Relaxed structures: HgPbO3

Films of HgPbO3 with (11-20) faces were cut to different thicknesses. Each has the bulk's composition, and bare surfaces. Indices refer to the conventional cell of the ordered crystal (R-3). The in-plane lattice was held at the bulk's, and all atoms relaxed.

HgPbO3 (R-3), relaxed in PBEsol (VASP):
{"group": "R-3", "cell": {"a": 5.791, "c": 14.961}, "sites": [["Hg", "6c", 0, 0, 0.3767], ["O", "18f", 0.0258, 0.6401, 0.4191], ["Pb", "6c", 0, 0, 0.1504]]}

The (11-20) surface of HgPbO3 (R-3), 5.8 Å film, relaxed in r2SCAN (our DFT code):
20
Lattice="8.3491 -0.0312 0 -0.3186 6.0147 0 0 0 18.2668" pbc="T T F"
O 0.918 0.487 6.527
O 6.161 2.995 6.696
Hg 0.575 2.385 7.121
O 3.842 5.931 7.224
Hg 6.358 4.806 7.512
Pb 4.974 1.749 7.865
Pb 1.882 5.908 8.103
O 6.793 0.605 8.353
O 0.735 4.042 8.353
O 2.983 2.101 8.501
O 1.032 0.891 9.766
O 5.571 2.356 9.914
O 2.962 4.964 9.914
Pb 1.815 3.098 10.164
Pb 7.39 1.211 10.402
Hg 5.688 4.169 10.755
O -0.145 3.075 11.043
Hg 3.44 0.607 11.145
O 5.885 5.98 11.571
O 3.097 2.504 11.74

The (11-20) surface of HgPbO3 (R-3), 5.8 Å film, relaxed in PBEsol (VASP):
20
Lattice="8.3423 -0.0034 0 -0.2984 5.9969 0 0 0 18.2668" pbc="T T F"
O 0.92 0.461 6.52
O 6.201 3.012 6.68
Hg 0.536 2.363 7.14
O 3.904 5.921 7.213
Hg 6.405 4.834 7.504
Pb 4.981 1.777 7.855
Pb 1.926 5.899 8.101
O 6.842 0.671 8.33
O 0.716 4.043 8.371
O 2.965 2.109 8.465
O 1.057 0.888 9.802
O 5.523 2.323 9.937
O 3.008 4.95 9.895
Pb 1.797 3.095 10.165
Pb 7.383 1.216 10.412
Hg 5.661 4.156 10.763
Hg 3.486 0.634 11.126
O 8.162 3.069 11.054
O 5.865 5.978 11.586
O 3.102 2.536 11.747

The (11-20) surface of HgPbO3 (R-3), 8.7 Å film, relaxed in r2SCAN (our DFT code):
30
Lattice="8.3491 -0.0312 0 -0.3186 6.0147 0 0 0 21.1582" pbc="T T F"
O 6.083 2.786 6.513
O 0.563 5.599 6.81
O 3.319 1.162 6.995
Hg 7.431 4.183 7
Pb 2.506 5.217 7.691
Pb 5.263 1.394 7.819
Hg 0.817 1.621 7.886
O 4.599 5.196 8.103
O 1.831 3.372 8.556
O 7.22 0.854 8.677
O 1.728 6 9.565
O 4.94 2.117 9.82
O 7.329 3.807 9.857
Hg 5.04 4.487 10.211
Pb 0.995 4.207 10.518
Pb 7.036 1.777 10.64
Hg 2.991 1.496 10.948
O 0.701 2.176 11.301
O 3.09 3.866 11.338
O 6.303 -0.017 11.593
O 0.81 5.129 12.482
O 6.199 2.612 12.602
O 3.432 0.788 13.055
Hg 7.214 4.363 13.272
Pb 2.767 4.59 13.34
Pb 5.525 0.767 13.468
Hg 0.599 1.8 14.158
O 4.712 4.821 14.164
O 7.467 0.384 14.348
O 1.947 3.197 14.645

The (11-20) surface of HgPbO3 (R-3), 8.7 Å film, relaxed in PBEsol (VASP):
30
Lattice="8.3423 -0.0034 0 -0.2984 5.9969 0 0 0 21.1582" pbc="T T F"
O 6.103 2.793 6.503
O 0.582 5.599 6.788
O 3.318 1.185 6.975
Hg 7.441 4.199 7.069
Pb 2.522 5.225 7.693
Pb 5.268 1.408 7.814
Hg 0.816 1.63 7.883
O 4.629 5.187 8.096
O 1.854 3.368 8.568
O 7.229 0.843 8.677
O 2.026 0.023 9.566
O 4.943 2.135 9.827
O 7.342 3.813 9.801
Hg 5.045 4.492 10.211
Pb 1.002 4.205 10.519
Pb 7.042 1.788 10.639
Hg 2.999 1.501 10.948
O 3.101 3.858 11.332
O 0.702 2.18 11.357
O 6.018 5.97 11.592
O 0.815 5.15 12.481
O 6.19 2.625 12.59
O 3.415 0.806 13.062
Hg 7.228 4.364 13.276
Pb 2.776 4.585 13.344
Pb 5.522 0.769 13.465
Hg 0.603 1.795 14.089
O 4.726 4.809 14.183
O 7.462 0.394 14.371
O 1.941 3.201 14.655

The (11-20) surface of HgPbO3 (R-3), 11.6 Å film, relaxed in r2SCAN (our DFT code):
40
Lattice="8.3491 -0.0312 0 -0.3186 6.0147 0 0 0 24.0496" pbc="T T F"
O 6.016 2.89 6.443
O 0.544 5.63 6.855
O 3.256 1.19 6.987
Hg 7.393 4.234 7.004
Pb 5.221 1.47 7.727
Pb 2.481 5.239 7.74
Hg 0.812 1.676 7.914
O 4.569 5.298 8.164
O 7.162 0.984 8.634
O 1.846 3.403 8.639
O 2.007 0.042 9.588
O 4.914 2.361 9.677
O 7.363 3.93 9.81
Hg 5.032 4.654 10.318
Pb 6.941 1.926 10.583
Pb 0.956 4.298 10.611
Hg 3.09 1.63 10.729
O 0.659 2.165 11.21
O 3.017 3.947 11.417
O 6.274 0.154 11.612
O 6.091 2.806 12.438
O 0.68 5.059 12.633
O 3.356 0.826 12.84
Hg 0.925 1.362 13.321
Pb 2.74 4.708 13.438
Pb 5.424 1.034 13.467
Hg 7.014 4.321 13.731
O 4.683 5.045 14.24
O 7.45 0.599 14.372
O 2.008 2.95 14.461
O 5.203 1.977 15.415
O 1.85 5.604 15.411
O 7.476 3.677 15.885
Hg 3.204 1.316 16.136
Pb 7.143 1.49 16.322
Pb 1.215 3.767 16.31
Hg 4.652 4.741 17.046
O 0.76 1.802 17.062
O 3.153 3.376 17.195
O 6.348 0.07 17.606

The (11-20) surface of HgPbO3 (R-3), 11.6 Å film, relaxed in PBEsol (VASP):
40
Lattice="8.3423 -0.0034 0 -0.2984 5.9969 0 0 0 24.0496" pbc="T T F"
O 6.026 2.904 6.437
O 0.562 5.625 6.831
O 3.255 1.197 6.955
Hg 7.395 4.247 7.087
Pb 5.222 1.48 7.718
Pb 2.502 5.235 7.734
Hg 0.815 1.673 7.905
O 4.602 5.284 8.161
O 7.167 0.975 8.631
O 1.866 3.389 8.645
O 1.99 0.064 9.579
O 4.911 2.373 9.676
O 7.36 3.948 9.771
Hg 5.027 4.664 10.325
Pb 6.939 1.939 10.578
Pb 0.966 4.291 10.605
Hg 3.095 1.628 10.724
O 0.67 2.161 11.215
O 3.038 3.942 11.413
O 6.288 0.155 11.625
O 6.077 2.838 12.424
O 0.685 5.052 12.637
O 3.352 0.836 12.835
Hg 0.927 1.368 13.325
Pb 2.758 4.703 13.445
Pb 5.425 1.055 13.471
Hg 7.039 4.326 13.724
O 4.705 5.042 14.279
O 7.453 0.62 14.374
O 2.032 2.932 14.47
O 5.197 2.019 15.418
O 1.858 5.604 15.405
O 7.464 3.706 15.888
Hg 3.207 1.324 16.145
Pb 7.142 1.513 16.331
Pb 1.222 3.758 16.316
Hg 4.671 4.743 16.962
O 0.767 1.8 17.094
O 3.162 3.369 17.219
O 6.338 0.09 17.612
